Crystal record: CaNiPd (Imma)

CaNiPd was built from CaNiAu (Imma; itself a constructed crystal) by replacing Au by Pd.

We optimised the atoms and lattice with plane-wave r2SCAN in our DFT code, keeping the symmetry. For comparison we relaxed it with PBEsol (our DFT code).

Computing times, on virtual CPUs of a shared AMD EPYC server
Method | k-points | One run
r2SCAN (our DFT code) | 9×9×9 | 60 s on 1 CPU
PBEsol (our DFT code) | 9×9×9 | 34 s on 1 CPU
MS-PBEl (VASP) | 9×9×9 | not given
r2SCAN+rVV10 (VASP) | 9×9×9 | not given
HSE06 (our DFT code) | 7×7×7 | 58 s on 4 CPUs
HSEsol (our DFT code) | 7×7×7 | 60 s on 4 CPUs
One run is the wall time to compute the 6-atom cell from scratch, at fixed geometry with those k-points, plus any analysis of its bands, orbitals and charges, which differs between methods.

The properties listed below are for a state with no moment on Ni. The plasma energy is the unscreened one, from the bands' slopes on the Fermi surface, which was sampled on a fine grid of its own, and not on the k-mesh. It is not the plasmon's energy, which is shifted by transitions between bands. Among metals that have been measured, Drude fits to optical data mostly come within 10% of such values for simple and noble metals. They are up to about 40% lower for transition metals and their compounds, and lower still for strongly correlated ones. The mean over directions is a root mean square. The resistivity is only the part that phonons cause in a perfect, ordered crystal, by the Boltzmann equation with harmonic phonons and no thermal expansion. In tests, half of 74 compounds measured 1.1 to 2 times r2SCAN's value, or 1.2 to 2.1 times PBEsol's, in part from their defects. A quarter measured more, carbides often several times as much, and a few about a third less than was computed. The mean over directions is the inverse of the mean conductivity, and is near a polycrystal's value.

The crystal is orthorhombic (Imma). Its primitive cell in extended XYZ format, in Å:
6
Lattice="-2.7289 2.5275 3.6728 2.7289 -2.5275 3.6728 2.7289 2.5275 -3.6728" pbc="T T T"
Ca 2.729 1.264 0.957
Ca 0 1.264 2.716
Ni 0 2.527 0
Ni 0 0 0
Pd 1.364 -1.264 1.836
Pd 1.364 1.264 -1.836

Formation energy (eV/atom): r2SCAN gives −0.428, PBEsol gives −0.440
Volume per atom (Å³): r2SCAN gives 16.89, PBEsol gives 16.52
Resistivity from phonons at 300 K (mean over directions), in μΩ cm: r2SCAN gives 22.6, PBEsol gives 20.8
Drude plasma energy (mean over directions), in eV: r2SCAN gives 3.29, PBEsol gives 3.43

It has no band gap in r2SCAN. It has none in HSE06 or HSEsol either.

At 0 K, r2SCAN finds no imaginary vibration in a supercell of 48 atoms.